Relaxed structures from a DFT study of CH2OH adsorbed on Si-terminated IrSi(011) (axes b < a < c)

They can include metastable forms and reference structures, such as a clean host or a free molecule. Learned potentials proposed many of the starting structures, and made any amorphous part.

A slab (CH3Ir48OSi48), relaxed in rev-vdW-DF2 with the first 48 atoms held:
101
Lattice="13.176 0 0 -5.5698 11.9409 0 0 0 22.5" pbc="T T F"
Si 6.923 2.416 6
Si -0.296 2.818 6
Si 2.237 5.401 6
Si 8.194 5.803 6
Si -2.449 8.386 6
Si 3.507 8.788 6
Si 6.04 11.371 6
Si -1.179 11.774 6
Ir 0.398 0.6 6.788
Ir 4.62 2.107 6.788
Ir 8.888 3.585 6.788
Ir -0.066 5.092 6.788
Ir 4.201 6.571 6.788
Ir 8.423 8.078 6.788
Ir -0.485 9.556 6.788
Ir 3.737 11.063 6.788
Ir 6.696 0.194 7.05
Ir 10.963 1.672 7.05
Ir 2.009 3.179 7.05
Ir 6.277 4.657 7.05
Ir -2.677 6.164 7.05
Ir 1.59 7.643 7.05
Ir 5.812 9.15 7.05
Ir -3.096 10.628 7.05
Si 2.703 0.961 7.837
Si 8.66 1.364 7.837
Si 11.193 3.947 7.837
Si 3.973 4.349 7.837
Si 6.506 6.932 7.837
Si -0.713 7.334 7.837
Si 1.82 9.917 7.837
Si 7.777 10.319 7.837
Si 12.434 0.724 8.916
Si 5.215 1.126 8.916
Si 7.747 3.709 8.916
Si 0.528 4.111 8.916
Si 3.061 6.694 8.916
Si 9.018 7.096 8.916
Si -1.625 9.68 8.916
Si 4.331 10.082 8.916
Ir 10.131 0.415 9.704
Ir 1.222 1.894 9.704
Ir 5.444 3.401 9.704
Ir 9.712 4.879 9.704
Ir 0.758 6.386 9.704
Ir 5.025 7.864 9.704
Ir -3.929 9.371 9.704
Ir 0.339 10.849 9.704
Ir 7.524 1.505 9.912
Ir -1.376 2.978 9.912
Ir 2.833 4.491 9.908
Ir 7.113 5.961 9.911
Ir -1.849 7.479 9.912
Ir 2.428 8.949 9.914
Ir 6.64 10.458 9.908
Ir -2.267 11.93 9.992
Si 3.506 2.298 10.736
Si 9.506 2.651 10.742
Si -1.177 5.263 10.742
Si 7.311 8.248 10.727
Si 0.138 8.624 10.732
Si 2.63 11.232 10.746
Si -4.56 11.606 10.745
Si 4.82 5.636 10.751
Si 0.118 2.163 11.873
Si 6.146 2.507 11.885
Si 8.607 5.127 11.879
Si 1.458 5.501 11.88
Si 3.911 8.113 11.885
Si -3.246 8.509 11.886
Si -0.766 11.109 11.879
Si 5.263 11.46 11.876
Ir 6.856 0.297 12.596
Ir 10.998 1.853 12.582
Ir 2.161 3.299 12.596
Ir 6.303 4.842 12.6
Ir -2.528 6.279 12.595
Ir 1.615 7.825 12.597
Ir 5.954 9.242 12.58
Ir 4.188 1.358 12.777
Ir 8.388 2.888 12.809
Ir -0.489 4.345 12.805
Ir 3.695 5.874 12.814
Ir 7.995 7.317 12.771
Ir -0.971 8.852 12.792
Ir 3.322 10.311 12.806
Ir -3.022 10.766 12.815
Ir 7.508 11.834 12.8
Si 9.114 0.652 13.413
Si 1.841 1.107 13.408
Si 4.423 3.63 13.411
Si 10.36 4.054 13.412
Si -0.266 6.617 13.416
Si 5.671 7.035 13.424
Si 0.998 10.021 13.408
Si 8.144 9.596 13.463
C -2.972 10.246 14.845
H -2.251 9.456 15.098
O -4.36 9.632 15.2
H -2.878 11.087 15.54
H 8.924 8.73 15.572

A slab (CH3Ir48OSi48), relaxed in rev-vdW-DF2 with the first 48 atoms held:
101
Lattice="13.176 0 0 -5.5698 11.9409 0 0 0 22.5" pbc="T T F"
Si 6.923 2.416 6
Si -0.296 2.818 6
Si 2.237 5.401 6
Si 8.194 5.803 6
Si -2.449 8.386 6
Si 3.507 8.788 6
Si 6.04 11.371 6
Si -1.179 11.774 6
Ir 0.398 0.6 6.788
Ir 4.62 2.107 6.788
Ir 8.888 3.585 6.788
Ir -0.066 5.092 6.788
Ir 4.201 6.571 6.788
Ir 8.423 8.078 6.788
Ir -0.485 9.556 6.788
Ir 3.737 11.063 6.788
Ir 6.696 0.194 7.05
Ir 10.963 1.672 7.05
Ir 2.009 3.179 7.05
Ir 6.277 4.657 7.05
Ir -2.677 6.164 7.05
Ir 1.59 7.643 7.05
Ir 5.812 9.15 7.05
Ir -3.096 10.628 7.05
Si 2.703 0.961 7.837
Si 8.66 1.364 7.837
Si 11.193 3.947 7.837
Si 3.973 4.349 7.837
Si 6.506 6.932 7.837
Si -0.713 7.334 7.837
Si 1.82 9.917 7.837
Si 7.777 10.319 7.837
Si 12.434 0.724 8.916
Si 5.215 1.126 8.916
Si 7.747 3.709 8.916
Si 0.528 4.111 8.916
Si 3.061 6.694 8.916
Si 9.018 7.096 8.916
Si -1.625 9.68 8.916
Si 4.331 10.082 8.916
Ir 10.131 0.415 9.704
Ir 1.222 1.894 9.704
Ir 5.444 3.401 9.704
Ir 9.712 4.879 9.704
Ir 0.758 6.386 9.704
Ir 5.025 7.864 9.704
Ir -3.929 9.371 9.704
Ir 0.339 10.849 9.704
Ir 7.524 1.5 9.915
Ir -1.378 2.973 9.908
Ir 2.836 4.491 9.908
Ir 7.114 5.962 9.91
Ir -1.858 7.47 9.903
Ir 2.432 8.946 9.882
Ir 6.639 10.459 9.913
Ir -2.258 11.931 9.908
Si 3.516 2.271 10.738
Si -1.171 5.26 10.736
Si 4.816 5.638 10.733
Si 7.309 8.243 10.747
Si 0.13 8.624 10.699
Si -4.556 11.607 10.739
Si 9.502 2.652 10.75
Si 2.626 11.222 10.75
Si 0.102 2.137 11.88
Si 6.15 2.487 11.886
Si 8.602 5.131 11.888
Si 1.406 5.495 11.929
Si 3.928 8.121 11.87
Si -3.248 8.456 11.875
Si -0.767 11.089 11.889
Si 5.253 11.455 11.889
Ir 1.618 7.828 12.475
Ir 6.842 0.268 12.606
Ir 10.973 1.851 12.594
Ir 2.162 3.27 12.57
Ir 6.29 4.837 12.573
Ir -2.508 6.247 12.559
Ir 5.966 9.245 12.608
Ir -3.076 10.801 12.57
Ir -1.009 8.81 12.733
Ir 4.201 1.345 12.801
Ir 8.377 2.892 12.814
Ir -0.493 4.319 12.765
Ir 3.677 5.869 12.79
Ir 8 7.318 12.807
Ir 3.313 10.298 12.812
Ir 7.496 11.838 12.803
Si 9.094 0.641 13.412
Si 1.869 1.056 13.405
Si 4.41 3.634 13.397
Si 10.363 4.056 13.431
Si 5.657 7.023 13.415
Si 8.222 9.602 13.414
Si 0.966 9.954 13.419
Si -0.266 6.625 13.627
H 1.744 7.688 15.308
C 0.117 6.618 15.514
H 0.537 5.625 15.77
O 0.981 7.676 15.923
H -0.828 6.738 16.067

A slab (CH3Ir48OSi48), relaxed in rev-vdW-DF2 with the first 48 atoms held:
101
Lattice="13.176 0 0 -5.5698 11.9409 0 0 0 22.5" pbc="T T F"
Si 6.923 2.416 6
Si -0.296 2.818 6
Si 2.237 5.401 6
Si 8.194 5.803 6
Si -2.449 8.386 6
Si 3.507 8.788 6
Si 6.04 11.371 6
Si -1.179 11.774 6
Ir 0.398 0.6 6.788
Ir 4.62 2.107 6.788
Ir 8.888 3.585 6.788
Ir -0.066 5.092 6.788
Ir 4.201 6.571 6.788
Ir 8.423 8.078 6.788
Ir -0.485 9.556 6.788
Ir 3.737 11.063 6.788
Ir 6.696 0.194 7.05
Ir 10.963 1.672 7.05
Ir 2.009 3.179 7.05
Ir 6.277 4.657 7.05
Ir -2.677 6.164 7.05
Ir 1.59 7.643 7.05
Ir 5.812 9.15 7.05
Ir -3.096 10.628 7.05
Si 2.703 0.961 7.837
Si 8.66 1.364 7.837
Si 11.193 3.947 7.837
Si 3.973 4.349 7.837
Si 6.506 6.932 7.837
Si -0.713 7.334 7.837
Si 1.82 9.917 7.837
Si 7.777 10.319 7.837
Si 12.434 0.724 8.916
Si 5.215 1.126 8.916
Si 7.747 3.709 8.916
Si 0.528 4.111 8.916
Si 3.061 6.694 8.916
Si 9.018 7.096 8.916
Si -1.625 9.68 8.916
Si 4.331 10.082 8.916
Ir 10.131 0.415 9.704
Ir 1.222 1.894 9.704
Ir 5.444 3.401 9.704
Ir 9.712 4.879 9.704
Ir 0.758 6.386 9.704
Ir 5.025 7.864 9.704
Ir -3.929 9.371 9.704
Ir 0.339 10.849 9.704
Ir 7.519 1.52 9.899
Ir -1.375 2.977 9.908
Ir 2.833 4.486 9.91
Ir 7.11 5.952 9.904
Ir -1.848 7.47 9.912
Ir 6.638 10.454 9.9
Ir -2.264 11.925 9.909
Ir 2.456 8.997 10.019
Si 3.507 2.269 10.728
Si 9.506 2.656 10.724
Si -1.177 5.257 10.736
Si 4.815 5.622 10.733
Si 7.334 8.227 10.718
Si 2.612 11.284 10.697
Si -4.561 11.602 10.731
Si 0.135 8.606 10.755
Si 0.087 2.103 11.876
Si 6.107 2.45 11.871
Si 8.589 5.101 11.878
Si 1.43 5.454 11.889
Si 3.877 8.007 11.88
Si -3.248 8.432 11.879
Si -0.809 11.047 11.872
Si 5.219 11.408 11.867
Ir 6.842 0.224 12.535
Ir 5.95 9.165 12.508
Ir 10.947 1.809 12.554
Ir 2.142 3.228 12.576
Ir 6.278 4.791 12.563
Ir -2.54 6.218 12.586
Ir 1.568 7.759 12.64
Ir -3.114 10.777 12.573
Ir 4.176 1.297 12.773
Ir 8.34 2.85 12.768
Ir -0.515 4.282 12.777
Ir 3.673 5.806 12.804
Ir 7.99 7.277 12.788
Ir -1.028 8.817 12.797
Ir 3.295 10.16 12.787
Ir 7.451 11.795 12.791
Si 9.027 0.645 13.382
Si 1.831 1.02 13.409
Si 4.401 3.571 13.411
Si 10.329 3.991 13.408
Si -0.299 6.557 13.428
Si 5.663 6.964 13.409
Si 8.188 9.563 13.389
Si 0.935 9.985 13.42
C 3.931 10.453 14.773
H 4.992 10.237 14.944
O 9.339 0.01 15.102
H 10.175 0.374 15.467
H 3.293 9.935 15.497

A slab (CH3Ir48OSi48), relaxed in rev-vdW-DF2 with the first 48 atoms held:
101
Lattice="13.176 0 0 -5.5698 11.9409 0 0 0 22.5" pbc="T T F"
Si 6.923 2.416 6
Si -0.296 2.818 6
Si 2.237 5.401 6
Si 8.194 5.803 6
Si -2.449 8.386 6
Si 3.507 8.788 6
Si 6.04 11.371 6
Si -1.179 11.774 6
Ir 0.398 0.6 6.788
Ir 4.62 2.107 6.788
Ir 8.888 3.585 6.788
Ir -0.066 5.092 6.788
Ir 4.201 6.571 6.788
Ir 8.423 8.078 6.788
Ir -0.485 9.556 6.788
Ir 3.737 11.063 6.788
Ir 6.696 0.194 7.05
Ir 10.963 1.672 7.05
Ir 2.009 3.179 7.05
Ir 6.277 4.657 7.05
Ir -2.677 6.164 7.05
Ir 1.59 7.643 7.05
Ir 5.812 9.15 7.05
Ir -3.096 10.628 7.05
Si 2.703 0.961 7.837
Si 8.66 1.364 7.837
Si 11.193 3.947 7.837
Si 3.973 4.349 7.837
Si 6.506 6.932 7.837
Si -0.713 7.334 7.837
Si 1.82 9.917 7.837
Si 7.777 10.319 7.837
Si 12.434 0.724 8.916
Si 5.215 1.126 8.916
Si 7.747 3.709 8.916
Si 0.528 4.111 8.916
Si 3.061 6.694 8.916
Si 9.018 7.096 8.916
Si -1.625 9.68 8.916
Si 4.331 10.082 8.916
Ir 10.131 0.415 9.704
Ir 1.222 1.894 9.704
Ir 5.444 3.401 9.704
Ir 9.712 4.879 9.704
Ir 0.758 6.386 9.704
Ir 5.025 7.864 9.704
Ir -3.929 9.371 9.704
Ir 0.339 10.849 9.704
Ir 7.525 1.502 9.913
Ir -1.381 2.968 9.905
Ir 2.835 4.493 9.904
Ir 7.112 5.961 9.912
Ir -1.854 7.476 9.9
Ir 2.429 8.944 9.895
Ir 6.639 10.46 9.911
Ir -2.259 11.93 9.91
Si 3.516 2.272 10.735
Si -1.167 5.261 10.713
Si 4.813 5.639 10.738
Si 7.31 8.244 10.742
Si 0.14 8.615 10.723
Si 2.626 11.225 10.746
Si -4.555 11.605 10.743
Si 9.498 2.652 10.755
Si 0.101 2.128 11.876
Si 6.151 2.496 11.886
Si 8.592 5.129 11.888
Si 1.406 5.507 11.927
Si 3.911 8.121 11.877
Si -3.249 8.464 11.873
Si -0.772 11.092 11.887
Si 5.252 11.458 11.888
Ir -2.516 6.246 12.523
Ir 1.602 7.831 12.545
Ir 6.841 0.278 12.599
Ir 10.97 1.855 12.594
Ir 2.159 3.273 12.558
Ir 6.286 4.842 12.582
Ir 5.962 9.245 12.596
Ir -3.079 10.806 12.583
Ir -0.497 4.311 12.729
Ir -1.017 8.821 12.747
Ir 4.199 1.349 12.799
Ir 8.377 2.9 12.824
Ir 3.673 5.872 12.794
Ir 7.997 7.321 12.805
Ir 3.31 10.305 12.806
Ir 7.492 11.839 12.806
Si 9.094 0.645 13.412
Si 1.867 1.062 13.405
Si 4.405 3.635 13.397
Si 10.373 4.066 13.434
Si 5.654 7.029 13.414
Si 8.217 9.602 13.413
Si 0.962 9.977 13.417
Si -0.288 6.606 13.622
C -0.283 6.519 15.544
H -2.227 6.261 15.637
H 0.592 5.945 15.885
H -0.185 7.551 15.935
O -1.441 5.865 16.063

A slab (CH3Ir48OSi48), relaxed in rev-vdW-DF2 with the first 48 atoms held:
101
Lattice="13.176 0 0 -5.5698 11.9409 0 0 0 22.5" pbc="T T F"
Si 6.923 2.416 6
Si -0.296 2.818 6
Si 2.237 5.401 6
Si 8.194 5.803 6
Si -2.449 8.386 6
Si 3.507 8.788 6
Si 6.04 11.371 6
Si -1.179 11.774 6
Ir 0.398 0.6 6.788
Ir 4.62 2.107 6.788
Ir 8.888 3.585 6.788
Ir -0.066 5.092 6.788
Ir 4.201 6.571 6.788
Ir 8.423 8.078 6.788
Ir -0.485 9.556 6.788
Ir 3.737 11.063 6.788
Ir 6.696 0.194 7.05
Ir 10.963 1.672 7.05
Ir 2.009 3.179 7.05
Ir 6.277 4.657 7.05
Ir -2.677 6.164 7.05
Ir 1.59 7.643 7.05
Ir 5.812 9.15 7.05
Ir -3.096 10.628 7.05
Si 2.703 0.961 7.837
Si 8.66 1.364 7.837
Si 11.193 3.947 7.837
Si 3.973 4.349 7.837
Si 6.506 6.932 7.837
Si -0.713 7.334 7.837
Si 1.82 9.917 7.837
Si 7.777 10.319 7.837
Si 12.434 0.724 8.916
Si 5.215 1.126 8.916
Si 7.747 3.709 8.916
Si 0.528 4.111 8.916
Si 3.061 6.694 8.916
Si 9.018 7.096 8.916
Si -1.625 9.68 8.916
Si 4.331 10.082 8.916
Ir 10.131 0.415 9.704
Ir 1.222 1.894 9.704
Ir 5.444 3.401 9.704
Ir 9.712 4.879 9.704
Ir 0.758 6.386 9.704
Ir 5.025 7.864 9.704
Ir -3.929 9.371 9.704
Ir 0.339 10.849 9.704
Ir 7.52 1.497 9.899
Ir -1.38 2.97 9.91
Ir 2.833 4.506 9.903
Ir 7.114 5.961 9.909
Ir -1.853 7.471 9.909
Ir 2.424 8.937 9.904
Ir 6.642 10.456 9.913
Ir 3.338 0.04 10.013
Si 3.497 2.328 10.7
Si 9.498 2.646 10.73
Si -1.18 5.254 10.728
Si 4.824 5.638 10.725
Si 7.312 8.242 10.737
Si 0.128 8.607 10.733
Si 2.647 11.212 10.719
Si -4.551 11.593 10.752
Si 0.074 2.09 11.873
Si 6.102 2.451 11.866
Si 8.573 5.088 11.877
Si 1.418 5.436 11.87
Si 3.902 8.089 11.876
Si -3.257 8.435 11.888
Si -0.809 10.989 11.877
Si 5.24 11.416 11.88
Ir 6.831 0.209 12.51
Ir 2.151 3.211 12.543
Ir 10.945 1.82 12.572
Ir 6.254 4.792 12.565
Ir -2.546 6.211 12.574
Ir 1.589 7.777 12.562
Ir 5.949 9.203 12.587
Ir -3.119 10.743 12.632
Ir 4.179 1.201 12.774
Ir 8.334 2.84 12.785
Ir -0.511 4.282 12.774
Ir 3.65 5.84 12.763
Ir 7.972 7.266 12.777
Ir -1.016 8.791 12.803
Ir 3.302 10.262 12.788
Ir 7.462 11.8 12.792
Si 9.069 0.607 13.389
Si 1.819 1.025 13.424
Si 4.34 3.643 13.387
Si 10.319 4.004 13.407
Si -0.288 6.557 13.412
Si 5.639 6.979 13.412
Si 8.19 9.542 13.426
Si 0.973 9.951 13.412
C 4.804 1.55 14.755
H 5.888 1.586 14.899
O 4.378 2.971 15.161
H 3.417 2.933 15.387
H 4.335 0.865 15.473
